Relaxed point defects in TaNi12Ge3 (P4/mmm)

Each is one defect in a periodic cell, named by the atoms that it adds and removes. Nearby atoms may have rearranged, and its site needn't be the most stable one. Unless it was free, the lattice is the bulk crystal's, which may come from another functional.

One interstitial C atom (CGe15Ni60Ta5), relaxed in r2SCAN with the lattice free:
81
Lattice="0 0 -14.2356 7.1573 -3.5786 14.2356 -3.5786 -7.1573 14.2356" pbc="T T T"
Ni -0.014 -1.805 -8.89
Ni 1.79 -1.798 -7.115
Ni -0.014 -1.805 -5.337
Ni 3.568 -1.815 -5.344
Ge -0.015 -3.599 -3.64
Ni 1.774 -1.804 -3.591
Ni 1.772 -3.597 -1.84
Ni -0.014 -1.805 -1.838
Ni 3.563 -1.802 -1.84
Ni -1.803 -5.384 -0.01
Ta -0.014 -3.598 -0.025
Ta 3.565 -3.595 -0.038
Ni 1.774 -1.806 -0.023
Ni -1.802 -7.182 1.797
Ni -0.005 -5.383 1.797
Ni 3.559 -5.375 1.789
Ni 1.785 -3.589 1.789
Ni 5.345 -3.6 1.789
Ni -0.014 -1.805 1.787
Ni 3.57 -1.815 1.789
Ni -1.803 -5.384 3.52
Ge 0.041 -7.225 3.576
Ni 1.765 -5.368 3.563
Ni 5.338 -5.395 3.563
Ge 3.565 -3.595 3.623
Ge 7.092 -3.65 3.576
Ge 0.037 -3.54 3.576
Ni 1.792 -1.795 3.563
Ni -1.787 -7.223 5.344
Ni 1.775 -7.173 5.346
Ni 0.036 -5.368 5.344
Ni 3.548 -5.376 5.346
Ni 1.783 -3.578 5.346
Ni 5.346 -3.612 5.346
Ni 3.582 -1.813 5.346
C -1.803 -5.384 5.352
Ni 1.768 -5.37 7.121
Ni 5.339 -5.392 7.121
Ge 3.565 -3.595 7.116
Ge 0.041 -7.224 7.16
Ge 3.509 -7.123 7.16
Ni -1.803 -5.384 7.177
Ge 7.093 -3.65 7.16
Ge 0.037 -3.539 7.16
Ni -1.801 -7.18 8.88
Ni 1.775 -7.173 8.898
Ni 5.352 -7.167 8.88
Ni -0.007 -5.382 8.88
Ni 3.562 -5.374 8.892
Ni 1.785 -3.592 8.892
Ni 5.344 -3.598 8.892
Ni 1.777 -8.961 10.644
Ge -0.018 -7.173 10.595
Ge 3.569 -7.174 10.595
Ni -1.803 -5.384 10.632
Ni 1.774 -5.386 10.644
Ni 5.356 -5.385 10.644
Ge 3.565 -3.595 10.605
Ge 7.144 -3.591 10.595
Ni 3.567 -8.961 12.398
Ni -1.805 -7.171 12.398
Ni 1.775 -7.173 12.398
Ni 5.356 -7.176 12.398
Ni -0.016 -5.386 12.398
Ni 3.566 -5.388 12.396
Ni 5.358 -3.593 12.396
Ni 1.775 -8.961 14.213
Ta -0.017 -7.174 14.21
Ta 3.568 -7.173 14.21
Ni 1.776 -5.386 14.213
Ni 5.355 -5.384 14.213
Ta 7.143 -3.592 14.21
Ni 3.556 -8.964 16.033
Ni 1.775 -7.173 16.023
Ni 5.352 -7.164 16.033
Ni 1.786 -8.979 17.799
Ge 3.509 -7.122 17.811
Ni 3.515 -8.979 19.58
Ni 5.338 -7.124 19.58
Ni 1.783 -8.977 21.357
Ni 3.558 -8.965 23.116
